Relaxed surfaces of BiPO4 (P31m)

Miller indices refer to the conventional cell with roughly a = 6.7 Å, c = 6.1 Å. A slab's termination, or an adsorbate's site, needn't be the most stable one. Unless it was free, the lattice is the bulk crystal's, which may come from another functional.

A (10-11) slab (9 Bi, 36 O and 9 P atoms), relaxed in r2SCAN with the first 22 atoms held:
54
Lattice="6.7392 0 0 3.3696 8.6124 0 0 0 27.8561" pbc="T T F"
O 1.091 2.561 11.522
O 3.37 8.356 11.495
Bi 5.657 8.526 11.651
O 4.693 5.569 12.042
P 7.595 3.326 12.78
O 4.558 1.281 12.911
O 8.062 4.72 12.964
O 6.015 3.328 13.093
Bi 8.965 7.183 13.107
O 6.739 7.279 13.148
P 5.027 2.322 13.87
O 1.448 2.478 14.014
O 1.091 0.001 14.3
Bi 5.596 5.913 14.486
O 4.093 3.167 14.649
O 3.37 5.961 14.578
O 6.015 1.629 14.936
P 0.856 1.317 14.96
O 6.739 4.401 15.786
O 7.83 7.219 15.814
Bi 2.287 4.571 15.942
O 1.323 1.614 16.334
O 4.076 6.04 7.042
P 3.528 6.537 8.285
O 3.29 8.009 8.529
O 8.816 5.841 8.6
O 6.701 2.081 8.898
Bi 1.877 2.711 9.098
O 4.422 6.014 9.568
Bi 5.57 0.731 9.903
O 2.772 0.994 9.866
P 7.968 5.865 9.948
O 7.197 4.609 9.978
O 7.303 7.173 10.246
O 3.769 3.721 10.504
P 3.946 5.159 10.815
O 2.457 5.83 11.028
O 4.332 0.829 17.102
P 7.589 7.95 17.074
O 3.551 3.467 17.504
O 6.086 7.619 17.545
Bi 5.81 3.553 17.572
O 7.89 4.964 18.337
O 4.887 5.572 18.284
O 8.485 7.404 18.295
Bi 2.69 1.808 18.456
P 5.404 6.878 18.808
O 7.02 2.209 19.258
P 8.108 6.129 19.272
O 4.498 7.866 19.429
O 6.641 6.618 19.778
O 4.228 1.449 19.924
Bi 6.102 0.799 20.357
O 9.02 6.137 20.407

A (10-10) slab (6 Bi, 24 O and 6 P atoms), relaxed in r2SCAN with the first 12 atoms held:
36
Lattice="6.3333 0 0 0 6.7392 0 0 0 24.8795" pbc="T T F"
O 3.37 0.724 10.775
P 3.157 5.883 11.004
O 1.742 5.649 11.411
Bi 6.215 1.144 11.502
O 6.313 3.37 11.467
O 4.307 5.416 11.813
O 4.307 2.047 13.066
O 6.313 0 13.412
Bi 6.215 4.513 13.377
O 1.742 2.279 13.469
P 3.157 2.514 13.875
O 3.37 4.093 14.104
O 4.272 5.765 7.183
Bi 6.224 0.645 7.486
O 1.724 5.748 7.604
O 0.048 2.673 7.779
P 3.112 6.072 8.053
O 3.151 0.939 8.33
O 6.023 0.144 9.449
Bi 6.298 4.013 9.393
O 3.359 5.389 9.478
P 3.145 1.833 9.664
O 4.316 2.737 9.67
O 1.803 2.434 9.885
O 1.803 5.804 14.995
P 3.145 5.202 15.215
O 4.316 6.107 15.209
O 3.359 2.019 15.402
O 6.023 3.514 15.431
Bi 6.298 0.643 15.487
O 3.151 4.309 16.55
P 3.112 2.703 16.827
O 0.048 6.043 17.101
O 1.724 2.378 17.276
Bi 6.224 4.015 17.393
O 4.272 2.395 17.696
